Relaxed point defects in MgSb2S4 (Pnma)

Each is one defect in a periodic cell, named by the atoms that it adds and removes. Nearby atoms may have rearranged, and its site needn't be the most stable one. Unless it was free, the lattice is the bulk crystal's, which may come from another functional.

One S vacancy (Mg12S47Sb24, charge +2), loosely relaxed in r2SCAN+rVV10:
83
Lattice="0 -11.4634 0 -11.4954 0 0 0 0 -14.4534" pbc="T T T"
S -3.225 -10.518 -14.365
S -3.224 -6.698 -14.363
S -3.217 -2.876 -14.309
Sb -9.844 -10.498 -13.659
Sb -9.841 -6.669 -13.657
Sb -9.85 -2.855 -13.624
S -0.567 -8.598 -13.081
S -0.533 -4.793 -13.056
S -0.529 -0.937 -13.056
Sb -5.284 -8.616 -12.758
Sb -5.267 -4.804 -12.766
Sb -5.266 -0.962 -12.769
Mg -2.113 -10.487 -12.085
Mg -2.118 -6.716 -12.078
Mg -2.066 -2.868 -12.028
S -6.692 -10.506 -11.858
S -6.693 -6.719 -11.858
S -6.636 -2.879 -11.877
S -3.539 -8.608 -11.083
S -3.527 -4.8 -11.08
S -3.526 -0.946 -11.084
S -9.228 -4.815 -10.557
S -9.243 -0.911 -10.555
S -0.787 -10.497 -9.855
S -0.67 -6.79 -9.922
S -0.803 -2.89 -9.779
Mg -7.828 -2.861 -9.656
Mg -7.635 -10.709 -9.533
Mg -7.621 -6.481 -9.533
Sb -10.949 -4.832 -8.863
Sb -10.957 -0.964 -8.851
S -6.379 -8.603 -8.707
S -6.186 -4.712 -8.56
S -6.184 -1.001 -8.555
Sb -0.284 -8.634 -8.358
Sb -4.155 -10.617 -8.181
Sb -4.143 -6.537 -8.189
Sb -3.97 -2.847 -8.08
S -8.9 -10.525 -7.357
S -8.885 -6.683 -7.36
S -2.589 -8.562 -7.256
S -8.87 -2.87 -7.335
S -2.532 -4.795 -7.178
S -2.541 -0.91 -7.166
Sb -7.411 -8.616 -6.415
Sb -7.385 -4.801 -6.333
Sb -7.407 -0.964 -6.336
S -5.187 -10.455 -5.917
S -5.188 -6.717 -5.928
S -5.17 -2.863 -5.868
Sb -0.481 -2.847 -5.575
Sb -0.457 -10.502 -5.492
Sb -0.448 -6.653 -5.499
Mg -3.656 -4.769 -4.855
Mg -3.662 -0.953 -4.85
Mg -3.675 -8.59 -4.795
S -10.559 -4.748 -4.682
S -10.563 -0.947 -4.677
S -10.56 -8.583 -4.65
S -2.227 -10.496 -3.876
S -2.222 -6.681 -3.884
S -2.199 -2.859 -3.904
S -7.988 -10.507 -3.374
S -7.987 -6.665 -3.377
S -7.996 -2.855 -3.38
S -4.884 -8.579 -2.584
S -4.864 -4.759 -2.614
S -4.864 -0.942 -2.611
Mg -9.41 -8.591 -2.394
Mg -9.43 -4.765 -2.385
Mg -9.427 -0.954 -2.383
Sb -6.258 -10.499 -1.687
Sb -6.26 -6.657 -1.686
Sb -6.242 -2.848 -1.712
S -11.001 -10.514 -1.397
S -11.001 -6.676 -1.395
S -11.004 -2.865 -1.374
Sb -1.712 -8.61 -0.833
Sb -1.704 -4.786 -0.808
Sb -1.704 -0.972 -0.804
S -8.306 -8.583 -0.126
S -8.332 -4.767 -0.087
S -8.335 -0.941 -0.088

One S vacancy (Mg12S47Sb24, charge -2), loosely relaxed in r2SCAN+rVV10:
83
Lattice="0 -11.4634 0 -11.4954 0 0 0 0 -14.4534" pbc="T T T"
S -3.173 -10.568 -14.407
S -3.21 -6.73 -14.369
S -3.139 -2.914 -14.424
Sb -9.919 -10.541 -13.63
Sb -9.7 -6.7 -13.596
Sb -9.882 -2.88 -13.608
S -0.511 -4.787 -13.09
S -0.489 -0.975 -13.141
S -0.611 -8.619 -13.042
Sb -5.235 -0.878 -12.758
Sb -5.425 -4.802 -12.701
Mg -2.144 -10.539 -12.072
Sb -5.853 -9.563 -12.118
Mg -2.108 -2.977 -12.1
Mg -2.337 -6.87 -12.016
S -6.699 -6.647 -11.867
S -6.632 -2.804 -11.805
S -3.545 -4.849 -11.106
S -3.41 -1.058 -11.132
S -3.7 -8.864 -11.002
S -9.266 -8.547 -10.571
S -9.324 -4.722 -10.552
S -9.217 -0.882 -10.628
S -0.87 -10.501 -9.821
Mg -7.694 -10.403 -9.78
S -0.931 -6.699 -9.846
S -0.883 -2.827 -9.835
Mg -7.817 -6.59 -9.687
Mg -7.83 -2.829 -9.641
Sb -11.016 -8.577 -8.918
Sb -11.071 -4.76 -8.91
Sb -10.949 -0.92 -8.944
S -6.211 -8.531 -8.552
S -6.249 -4.731 -8.598
S -6.238 -0.918 -8.641
Sb -4.073 -10.409 -8.144
Sb -4.099 -6.625 -8.106
Sb -4.037 -2.783 -8.102
S -8.854 -10.462 -7.413
S -8.879 -6.663 -7.34
S -8.903 -2.839 -7.339
S -2.578 -8.549 -7.158
S -2.553 -4.726 -7.149
S -2.528 -0.91 -7.149
Sb -7.393 -8.569 -6.364
Sb -7.397 -4.746 -6.392
Sb -7.377 -0.897 -6.428
S -5.215 -10.474 -5.875
S -5.203 -2.821 -5.879
S -5.208 -6.633 -5.848
Sb -0.461 -10.462 -5.579
Sb -0.46 -6.643 -5.574
Sb -0.473 -2.815 -5.589
Mg -3.67 -8.569 -4.858
Mg -3.658 -4.744 -4.851
Mg -3.663 -0.921 -4.88
S -10.58 -8.562 -4.654
S -10.59 -4.741 -4.656
S -10.588 -0.912 -4.655
S -2.216 -10.476 -3.922
S -2.21 -6.664 -3.915
S -2.212 -2.831 -3.919
S -7.941 -10.502 -3.312
S -7.942 -6.689 -3.321
S -7.934 -2.851 -3.317
S -4.849 -8.58 -2.583
S -4.848 -4.771 -2.585
S -4.835 -0.944 -2.611
Mg -9.392 -8.6 -2.354
Mg -9.398 -4.785 -2.373
Mg -9.374 -0.954 -2.351
Sb -6.191 -10.493 -1.619
Sb -6.218 -6.676 -1.615
Sb -6.18 -2.842 -1.637
S -10.957 -10.512 -1.418
S -10.914 -2.884 -1.413
S -10.904 -6.732 -1.349
Sb -1.698 -0.984 -0.893
Sb -1.701 -8.607 -0.825
Sb -1.671 -4.839 -0.838
S -8.272 -8.633 -0.054
S -8.282 -4.774 -0.089
S -8.307 -0.921 -0.012

One S vacancy (Mg12S47Sb24, charge -1, atomic moments summing to 0.5 μB), loosely relaxed in r2SCAN+rVV10:
83
Lattice="0 -11.4634 0 -11.4954 0 0 0 0 -14.4534" pbc="T T T"
S -3.185 -10.561 -14.407
S -3.207 -6.72 -14.387
S -3.144 -2.912 -14.437
Sb -9.911 -10.55 -13.636
Sb -9.698 -6.714 -13.599
Sb -9.869 -2.891 -13.608
S -0.516 -4.79 -13.1
S -0.492 -0.974 -13.15
S -0.601 -8.611 -13.047
Sb -5.193 -0.851 -12.827
Sb -5.385 -4.789 -12.719
Mg -2.09 -10.561 -12.107
Mg -2.242 -6.787 -12.069
Mg -2.101 -2.961 -12.115
Sb -5.839 -9.487 -11.908
S -6.653 -6.677 -11.883
S -6.606 -2.77 -11.847
S -3.423 -1.031 -11.16
S -3.65 -8.829 -11.091
S -3.531 -4.833 -11.111
S -9.26 -8.573 -10.562
S -9.3 -4.727 -10.574
S -9.222 -0.871 -10.61
S -0.912 -6.698 -9.856
S -0.872 -2.833 -9.851
S -0.881 -10.504 -9.824
Mg -7.808 -6.609 -9.689
Mg -7.812 -2.82 -9.663
Mg -7.845 -10.427 -9.571
Sb -11.028 -8.584 -8.913
Sb -11.044 -4.761 -8.924
Sb -10.974 -0.932 -8.937
S -6.262 -8.569 -8.556
S -6.251 -4.74 -8.615
S -6.27 -0.887 -8.639
Sb -4.075 -10.433 -8.091
Sb -4.092 -6.619 -8.102
Sb -4.05 -2.802 -8.112
S -8.905 -2.841 -7.354
S -8.926 -10.477 -7.287
S -8.891 -6.663 -7.34
S -2.571 -8.547 -7.153
S -2.57 -4.728 -7.169
S -2.543 -0.919 -7.16
Sb -7.405 -4.747 -6.405
Sb -7.385 -0.929 -6.4
Sb -7.414 -8.559 -6.339
S -5.221 -10.479 -5.854
S -5.218 -6.644 -5.862
S -5.212 -2.818 -5.892
Sb -0.464 -10.465 -5.569
Sb -0.459 -6.647 -5.567
Sb -0.465 -2.82 -5.575
Mg -3.66 -8.567 -4.854
Mg -3.666 -4.745 -4.858
Mg -3.655 -0.924 -4.874
S -10.586 -4.742 -4.654
S -10.593 -8.558 -4.635
S -10.592 -0.923 -4.646
S -2.216 -10.477 -3.91
S -2.216 -6.656 -3.914
S -2.219 -2.84 -3.918
S -7.948 -10.51 -3.332
S -7.951 -6.691 -3.324
S -7.943 -2.855 -3.33
S -4.849 -8.579 -2.594
S -4.853 -4.769 -2.596
S -4.836 -0.946 -2.618
Mg -9.403 -4.784 -2.375
Mg -9.382 -0.961 -2.356
Mg -9.383 -8.607 -2.348
Sb -6.195 -10.497 -1.659
Sb -6.192 -2.847 -1.655
Sb -6.219 -6.675 -1.63
S -10.956 -10.509 -1.419
S -10.921 -2.882 -1.406
S -10.903 -6.746 -1.346
Sb -1.673 -4.831 -0.856
Sb -1.702 -0.979 -0.903
Sb -1.687 -8.596 -0.831
S -8.281 -4.782 -0.088
S -8.243 -8.646 -0.04
S -8.313 -0.929 -0.022

One Mg vacancy (Mg11S48Sb24, charge -2), loosely relaxed in r2SCAN+rVV10:
83
Lattice="0 -11.4634 0 -11.4954 0 0 0 0 -14.4534" pbc="T T T"
S -3.146 -10.52 -14.366
S -3.148 -6.7 -14.377
S -3.143 -2.878 -14.379
Sb -9.825 -6.681 -13.557
Sb -9.808 -10.489 -13.534
Sb -9.823 -2.829 -13.545
S -0.496 -8.583 -13.082
S -0.511 -4.779 -13.074
S -0.494 -0.974 -13.079
Sb -5.279 -8.689 -12.762
Sb -5.238 -4.794 -12.822
Sb -5.284 -0.897 -12.762
Mg -2.077 -10.515 -12.064
Mg -2.075 -6.683 -12.056
Mg -2.078 -2.879 -12.058
S -6.605 -6.697 -11.9
S -6.609 -2.884 -11.9
S -6.57 -10.522 -11.693
S -3.492 -8.598 -11.123
S -3.523 -4.786 -11.132
S -3.496 -0.975 -11.124
S -9.248 -8.504 -10.775
S -9.257 -1.062 -10.773
S -9.27 -4.783 -10.598
S -0.825 -10.527 -9.876
S -0.914 -6.707 -9.792
S -0.92 -2.884 -9.795
Mg -7.818 -6.709 -9.668
Mg -7.82 -2.847 -9.666
Sb -10.863 -8.628 -9.05
Sb -10.875 -0.974 -9.048
Sb -11.03 -4.8 -8.927
S -6.169 -8.496 -8.576
S -6.284 -4.777 -8.628
S -6.171 -1.053 -8.582
Sb -4.188 -10.493 -8.101
Sb -4.127 -6.708 -8.018
Sb -4.12 -2.809 -8.021
S -8.902 -10.517 -7.354
S -8.952 -6.717 -7.377
S -8.945 -2.858 -7.376
S -2.61 -8.612 -7.137
S -2.604 -0.917 -7.137
S -2.461 -4.76 -7.032
Sb -7.462 -8.646 -6.444
Sb -7.433 -4.79 -6.435
Sb -7.456 -0.93 -6.447
S -5.275 -10.503 -5.853
S -5.226 -6.626 -5.791
S -5.228 -2.915 -5.796
Sb -0.562 -6.648 -5.584
Sb -0.558 -2.849 -5.579
Sb -0.454 -10.483 -5.55
Mg -3.696 -8.595 -4.846
Mg -3.671 -4.77 -4.824
Mg -3.697 -0.942 -4.849
S -10.663 -4.755 -4.654
S -10.631 -8.571 -4.614
S -10.64 -0.94 -4.599
S -2.245 -10.496 -3.897
S -2.246 -6.695 -3.852
S -2.251 -2.837 -3.854
S -7.979 -10.498 -3.309
S -7.991 -6.674 -3.315
S -7.993 -2.854 -3.314
S -4.871 -8.581 -2.566
S -4.871 -0.94 -2.57
S -4.885 -4.762 -2.541
Mg -9.428 -8.598 -2.366
Mg -9.439 -4.77 -2.376
Mg -9.426 -0.943 -2.359
Sb -6.231 -10.489 -1.649
Sb -6.263 -6.669 -1.632
Sb -6.259 -2.847 -1.636
S -10.965 -6.696 -1.358
S -10.967 -2.853 -1.351
S -10.955 -10.506 -1.331
Sb -1.627 -8.607 -0.856
Sb -1.621 -0.977 -0.853
Sb -1.645 -4.793 -0.843
S -8.317 -8.593 -0.054
S -8.31 -4.761 -0.091
S -8.315 -0.933 -0.047

One Mg vacancy (Mg11S48Sb24, charge -1, atomic moments summing to 0.7 μB), relaxed in r2SCAN+rVV10:
83
Lattice="0 -11.4634 0 -11.4954 0 0 0 0 -14.4534" pbc="T T T"
S -3.164 -6.701 -14.36
S -3.161 -2.877 -14.36
S -3.151 -10.523 -14.347
Sb -9.814 -10.481 -13.565
Sb -9.825 -6.667 -13.596
Sb -9.831 -2.83 -13.593
S -0.496 -8.583 -13.074
S -0.514 -4.777 -13.073
S -0.491 -0.969 -13.073
Sb -5.218 -4.789 -12.791
Sb -5.27 -8.69 -12.733
Sb -5.272 -0.893 -12.731
Mg -2.057 -10.507 -12.043
Mg -2.065 -6.681 -12.043
Mg -2.065 -2.872 -12.042
S -6.604 -6.695 -11.897
S -6.605 -2.883 -11.893
S -6.568 -10.52 -11.663
S -3.482 -8.592 -11.088
S -3.503 -4.778 -11.093
S -3.481 -0.964 -11.088
S -9.232 -8.531 -10.704
S -9.233 -1.027 -10.707
S -9.269 -4.778 -10.59
S -0.837 -10.52 -9.805
Mg -7.805 -6.705 -9.657
S -0.919 -6.702 -9.747
S -0.922 -2.877 -9.747
Mg -7.806 -2.849 -9.655
Sb -10.858 -8.622 -9.003
Sb -10.859 -0.959 -9.004
Sb -11.015 -4.79 -8.919
S -6.163 -8.502 -8.604
S -6.286 -4.778 -8.637
S -6.161 -1.057 -8.604
Sb -4.184 -10.503 -8.133
Sb -4.116 -6.72 -8.046
Sb -4.101 -2.823 -8.045
S -8.896 -10.521 -7.323
S -8.95 -6.725 -7.34
S -8.948 -2.855 -7.337
S -2.624 -8.621 -7.14
S -2.622 -0.923 -7.138
S -2.493 -4.771 -7.027
Sb -7.418 -8.639 -6.469
Sb -7.412 -0.933 -6.47
Sb -7.4 -4.785 -6.435
S -5.285 -10.518 -5.87
S -5.246 -6.644 -5.813
S -5.247 -2.923 -5.816
Sb -0.458 -10.48 -5.564
Sb -0.56 -6.652 -5.598
Sb -0.562 -2.845 -5.595
Mg -3.695 -8.604 -4.84
Mg -3.674 -4.777 -4.813
Mg -3.693 -0.942 -4.838
S -10.665 -4.754 -4.683
S -10.64 -8.566 -4.632
S -10.646 -0.939 -4.624
S -2.249 -10.497 -3.914
S -2.252 -6.704 -3.871
S -2.257 -2.839 -3.869
S -8 -6.682 -3.355
S -8.001 -2.855 -3.353
S -7.986 -10.499 -3.339
S -4.881 -8.583 -2.577
S -4.877 -0.939 -2.575
S -4.89 -4.764 -2.55
Mg -9.431 -8.601 -2.39
Mg -9.441 -4.773 -2.408
Mg -9.429 -0.942 -2.388
Sb -6.243 -10.49 -1.664
Sb -6.275 -6.673 -1.66
Sb -6.27 -2.845 -1.662
S -10.983 -6.693 -1.375
S -10.983 -2.859 -1.375
S -10.976 -10.507 -1.347
Sb -1.641 -8.609 -0.839
Sb -1.665 -4.793 -0.836
Sb -1.633 -0.976 -0.84
S -8.316 -8.588 -0.081
S -8.314 -4.758 -0.119
S -8.32 -0.931 -0.078

One Sb vacancy (Mg12S48Sb23, charge -3), loosely relaxed in r2SCAN+rVV10:
83
Lattice="0 -11.4634 0 -11.4954 0 0 0 0 -14.4534" pbc="T T T"
S -3.083 -10.518 -14.355
S -3.334 -6.676 -14.27
S -3.317 -2.898 -14.28
Sb -9.661 -6.828 -13.737
Sb -9.657 -2.709 -13.737
S -0.54 -4.781 -13.063
S -0.451 -8.544 -13.035
S -0.448 -1.014 -13.032
Sb -5.107 -4.797 -12.836
Sb -5.209 -8.623 -12.73
Sb -5.22 -0.954 -12.718
Mg -1.908 -10.514 -12.099
Mg -1.994 -6.702 -12.105
Mg -1.992 -2.857 -12.105
S -6.584 -10.516 -11.789
S -6.554 -6.721 -11.833
S -6.557 -2.861 -11.829
S -3.437 -8.623 -11.068
S -3.463 -4.781 -11.064
S -3.442 -0.948 -11.064
S -9.274 -8.599 -10.527
S -9.259 -4.783 -10.541
S -9.277 -0.969 -10.526
S -0.88 -6.694 -9.759
S -0.884 -2.889 -9.758
S -0.883 -10.523 -9.741
Mg -7.857 -10.513 -9.616
Mg -7.827 -6.697 -9.626
Mg -7.828 -2.862 -9.624
Sb -10.986 -4.795 -8.863
Sb -10.993 -8.61 -8.85
Sb -10.995 -0.984 -8.85
S -6.276 -8.601 -8.586
S -6.276 -4.779 -8.589
S -6.278 -0.957 -8.584
Sb -4.118 -10.489 -8.111
Sb -4.116 -6.665 -8.1
Sb -4.115 -2.845 -8.106
S -8.92 -10.52 -7.3
S -8.909 -6.698 -7.301
S -8.907 -2.881 -7.297
S -2.622 -8.584 -7.142
S -2.624 -4.761 -7.13
S -2.619 -0.944 -7.142
Sb -7.406 -8.616 -6.348
Sb -7.401 -4.797 -6.34
Sb -7.405 -0.976 -6.344
S -5.259 -10.504 -5.876
S -5.256 -6.688 -5.868
S -5.255 -2.857 -5.873
Sb -0.535 -10.487 -5.564
Sb -0.531 -6.672 -5.589
Sb -0.527 -2.842 -5.595
Mg -3.715 -8.586 -4.823
Mg -3.699 -4.768 -4.795
Mg -3.715 -0.956 -4.826
S -10.654 -8.579 -4.668
S -10.65 -4.761 -4.684
S -10.654 -0.942 -4.667
S -2.297 -10.5 -3.925
S -2.253 -6.686 -3.911
S -2.249 -2.847 -3.916
S -8.071 -10.504 -3.391
S -8.035 -6.689 -3.425
S -8.029 -2.853 -3.414
S -4.961 -8.606 -2.613
S -4.951 -4.765 -2.645
S -4.957 -0.925 -2.617
Mg -9.46 -8.612 -2.364
Mg -9.433 -4.775 -2.422
Mg -9.459 -0.942 -2.362
Sb -6.325 -10.501 -1.686
Sb -6.367 -6.696 -1.645
Sb -6.351 -2.839 -1.639
S -11.17 -10.509 -1.424
S -10.946 -6.713 -1.413
S -10.951 -2.849 -1.41
Sb -1.464 -8.715 -0.823
Sb -1.452 -0.852 -0.822
Sb -1.885 -4.788 -0.686
S -8.166 -8.551 -0.23
S -8.224 -4.763 -0.2
S -8.175 -0.975 -0.221

One interstitial S atom (Mg12S49Sb24, charge -2), relaxed in r2SCAN+rVV10:
85
Lattice="0 -11.4634 0 -11.4954 0 0 0 0 -14.4534" pbc="T T T"
S -8.487 -4.851 -14.393
S -8.47 -0.878 -14.414
S -3.251 -10.538 -14.29
S -3.272 -6.67 -14.267
S -3.172 -2.868 -14.331
Sb -9.909 -10.485 -13.532
Sb -9.917 -6.708 -13.533
Sb -9.911 -2.866 -13.539
S -0.694 -8.606 -12.98
S -0.582 -4.803 -13.008
S -0.581 -0.926 -13.011
Sb -5.281 -4.776 -12.85
Sb -5.324 -0.996 -12.807
Sb -5.34 -8.619 -12.713
Mg -2.159 -10.518 -12.012
Mg -2.158 -6.691 -12.009
Mg -2.118 -2.869 -12.031
S -6.7 -10.516 -11.818
S -6.677 -6.7 -11.839
S -6.636 -2.891 -11.802
S -3.558 -4.767 -11.085
S -3.563 -0.978 -11.077
S -3.601 -8.609 -11.019
S -9.285 -8.604 -10.504
S -9.285 -4.783 -10.529
S -9.282 -0.961 -10.526
S -0.885 -10.527 -9.782
S -0.884 -6.704 -9.786
S -0.883 -2.881 -9.79
Mg -7.835 -10.51 -9.582
Mg -7.826 -6.687 -9.597
Mg -7.826 -2.87 -9.585
Sb -11.022 -4.8 -8.861
Sb -11.02 -0.977 -8.859
Sb -11.023 -8.619 -8.847
S -6.281 -8.603 -8.59
S -6.272 -4.774 -8.593
S -6.27 -0.967 -8.586
Sb -4.076 -2.838 -8.153
Sb -4.1 -10.474 -8.116
Sb -4.089 -6.671 -8.118
S -8.902 -10.531 -7.284
S -8.899 -6.689 -7.294
S -8.912 -2.878 -7.293
S -2.599 -8.583 -7.193
S -2.57 -4.771 -7.195
S -2.578 -0.931 -7.189
Sb -7.395 -8.615 -6.355
Sb -7.386 -4.777 -6.357
Sb -7.393 -0.999 -6.35
S -5.215 -10.486 -5.877
S -5.212 -6.696 -5.881
S -5.176 -2.864 -5.894
Sb -0.382 -10.444 -5.611
Sb -0.386 -6.708 -5.619
Sb -0.47 -2.845 -5.547
Mg -3.589 -4.863 -4.894
Mg -3.594 -0.852 -4.882
Mg -3.643 -8.591 -4.846
S -10.472 -8.58 -4.654
S -10.615 -4.782 -4.63
S -10.614 -0.916 -4.623
S -2.12 -10.438 -3.963
S -2.121 -6.735 -3.969
S -2.245 -2.856 -3.913
S -8.299 -2.866 -3.512
S -7.99 -10.533 -3.26
S -7.996 -6.645 -3.264
Sb -5.888 -2.861 -2.816
S -4.914 -8.579 -2.566
S -4.576 -5.164 -2.63
S -4.569 -0.547 -2.614
Mg -9.416 -8.594 -2.309
Mg -9.448 -4.769 -2.294
Mg -9.436 -0.961 -2.299
Sb -6.172 -10.509 -1.626
Sb -6.184 -6.652 -1.629
S -11.059 -10.456 -1.306
S -11.06 -6.737 -1.314
S -11.034 -2.871 -1.308
Sb -1.722 -8.613 -0.757
Sb -1.728 -4.803 -0.77
Sb -1.718 -0.948 -0.777
S -6.373 -2.89 -0.536
S -8.368 -8.585 -0.023

One interstitial S atom (Mg12S49Sb24, charge -1, atomic moments summing to 0.6 μB), relaxed in r2SCAN+rVV10:
85
Lattice="0 -11.4634 0 -11.4954 0 0 0 0 -14.4534" pbc="T T T"
S -8.494 -4.874 -14.387
S -8.463 -0.867 -14.42
S -3.259 -10.554 -14.339
S -3.274 -6.653 -14.308
S -3.16 -2.868 -14.335
Sb -9.901 -10.481 -13.537
Sb -9.93 -6.716 -13.525
Sb -9.903 -2.87 -13.54
S -0.705 -8.613 -13.003
S -0.565 -4.799 -13.023
S -0.564 -0.927 -13.026
Sb -5.246 -4.796 -12.788
Sb -5.306 -0.987 -12.761
Sb -5.337 -8.623 -12.718
Mg -2.16 -10.518 -12.032
Mg -2.153 -6.701 -12.026
Mg -2.105 -2.867 -12.028
S -6.696 -10.514 -11.817
S -6.671 -6.707 -11.836
S -6.607 -2.897 -11.768
S -3.538 -0.975 -11.059
S -3.594 -8.613 -11.037
S -3.519 -4.777 -11.048
S -9.281 -8.606 -10.508
S -9.277 -4.783 -10.54
S -9.273 -0.961 -10.533
S -0.884 -10.525 -9.799
S -0.881 -6.706 -9.799
S -0.879 -2.881 -9.792
Mg -7.836 -10.508 -9.581
Mg -7.83 -6.691 -9.596
Mg -7.831 -2.869 -9.577
Sb -11.027 -8.619 -8.859
Sb -11.016 -4.802 -8.874
Sb -11.017 -0.972 -8.872
S -6.269 -8.602 -8.594
S -6.261 -4.774 -8.593
S -6.261 -0.963 -8.587
Sb -4.086 -10.472 -8.115
Sb -4.082 -6.675 -8.124
Sb -4.075 -2.838 -8.12
S -8.905 -10.522 -7.281
S -8.9 -6.693 -7.292
S -8.912 -2.877 -7.285
S -2.578 -8.582 -7.186
S -2.552 -4.77 -7.21
S -2.559 -0.934 -7.195
Sb -7.384 -8.613 -6.364
Sb -7.386 -4.788 -6.371
Sb -7.395 -0.981 -6.368
S -5.204 -10.486 -5.878
S -5.204 -6.693 -5.888
S -5.186 -2.862 -5.854
Sb -0.404 -10.456 -5.588
Sb -0.402 -6.692 -5.593
Sb -0.461 -2.842 -5.555
Mg -3.65 -8.588 -4.861
Mg -3.578 -4.845 -4.934
Mg -3.587 -0.869 -4.91
S -10.504 -8.579 -4.647
S -10.608 -4.771 -4.616
S -10.608 -0.923 -4.613
S -2.151 -10.449 -3.94
S -2.151 -6.721 -3.948
S -2.234 -2.856 -3.923
S -8.223 -2.863 -3.523
S -8 -10.526 -3.272
S -8.009 -6.643 -3.27
S -4.657 -5.058 -2.701
Sb -5.947 -2.861 -2.668
S -4.649 -0.648 -2.658
S -4.922 -8.573 -2.566
Mg -9.439 -8.591 -2.311
Mg -9.471 -4.793 -2.28
Mg -9.458 -0.933 -2.292
Sb -6.225 -10.489 -1.621
Sb -6.231 -6.655 -1.625
S -11.054 -10.453 -1.312
S -11.061 -6.742 -1.316
S -11.001 -2.871 -1.328
Sb -1.727 -8.611 -0.783
Sb -1.71 -4.792 -0.783
Sb -1.7 -0.952 -0.788
S -6.393 -2.924 -0.422
S -8.344 -8.581 -0.044

One interstitial Mg atom (Mg13S48Sb24, charge +2), relaxed in r2SCAN+rVV10:
85
Lattice="0 -11.4634 0 -11.4954 0 0 0 0 -14.4534" pbc="T T T"
S -3.116 -10.508 -14.338
S -3.124 -6.711 -14.34
S -3.248 -2.879 -14.347
Sb -9.462 -2.857 -14.003
Sb -9.887 -10.457 -13.609
Sb -9.898 -6.728 -13.609
S -0.419 -8.595 -13.099
S -0.568 -4.742 -12.965
S -0.564 -1 -12.963
Sb -5.27 -8.616 -12.783
Sb -5.322 -4.807 -12.786
Sb -5.321 -0.965 -12.786
Mg -2.107 -10.578 -12.007
Mg -2.104 -6.639 -12.008
Mg -2.334 -2.876 -12.008
S -6.694 -10.511 -11.898
S -6.69 -6.719 -11.892
S -6.724 -2.884 -11.891
Mg -10.718 -2.887 -11.527
S -3.503 -8.61 -11.122
S -3.626 -4.803 -11.059
S -3.627 -0.955 -11.058
S -9.291 -8.612 -10.595
S -9.361 -4.734 -10.494
S -9.363 -1.027 -10.499
S -0.891 -10.528 -9.752
S -0.886 -6.719 -9.748
S -0.901 -2.895 -9.741
Mg -7.798 -10.481 -9.613
Mg -7.804 -6.727 -9.614
Mg -7.779 -2.87 -9.538
Sb -10.977 -8.633 -8.86
Sb -11.054 -4.887 -8.703
Sb -11.064 -0.921 -8.717
S -6.272 -8.601 -8.64
S -6.29 -4.786 -8.612
S -6.287 -0.957 -8.614
Sb -4.073 -10.478 -8.079
Sb -4.081 -6.677 -8.077
Sb -4.152 -2.851 -8.07
S -8.962 -10.545 -7.369
S -8.97 -6.681 -7.372
S -8.943 -2.881 -7.291
S -2.575 -8.583 -7.146
S -2.598 -4.757 -7.143
S -2.601 -0.945 -7.143
Sb -7.383 -8.625 -6.412
Sb -7.437 -4.803 -6.387
Sb -7.428 -0.979 -6.386
S -5.261 -10.478 -5.875
S -5.259 -6.71 -5.872
S -5.274 -2.864 -5.85
Sb -0.51 -10.466 -5.552
Sb -0.51 -6.686 -5.553
Sb -0.521 -2.847 -5.544
Mg -3.663 -8.592 -4.857
Mg -3.67 -4.776 -4.842
Mg -3.669 -0.947 -4.842
S -10.603 -8.579 -4.655
S -10.613 -4.772 -4.7
S -10.612 -0.928 -4.703
S -2.234 -10.502 -3.873
S -2.233 -6.676 -3.873
S -2.244 -2.857 -3.864
S -7.951 -10.455 -3.404
S -7.943 -6.72 -3.395
S -7.926 -2.856 -3.419
S -4.789 -8.582 -2.595
S -4.819 -4.786 -2.587
S -4.825 -0.912 -2.592
Mg -9.371 -4.797 -2.508
Mg -9.375 -0.924 -2.509
Mg -9.414 -8.59 -2.405
Sb -6.208 -10.471 -1.725
Sb -6.2 -6.689 -1.715
Sb -6.204 -2.848 -1.718
S -10.902 -2.865 -1.5
S -10.989 -10.547 -1.378
S -10.988 -6.648 -1.381
Sb -1.619 -8.612 -0.886
Sb -1.686 -4.78 -0.776
Sb -1.676 -0.983 -0.772
S -8.176 -4.817 -0.236
S -8.176 -0.891 -0.231
S -8.383 -8.589 -0.066
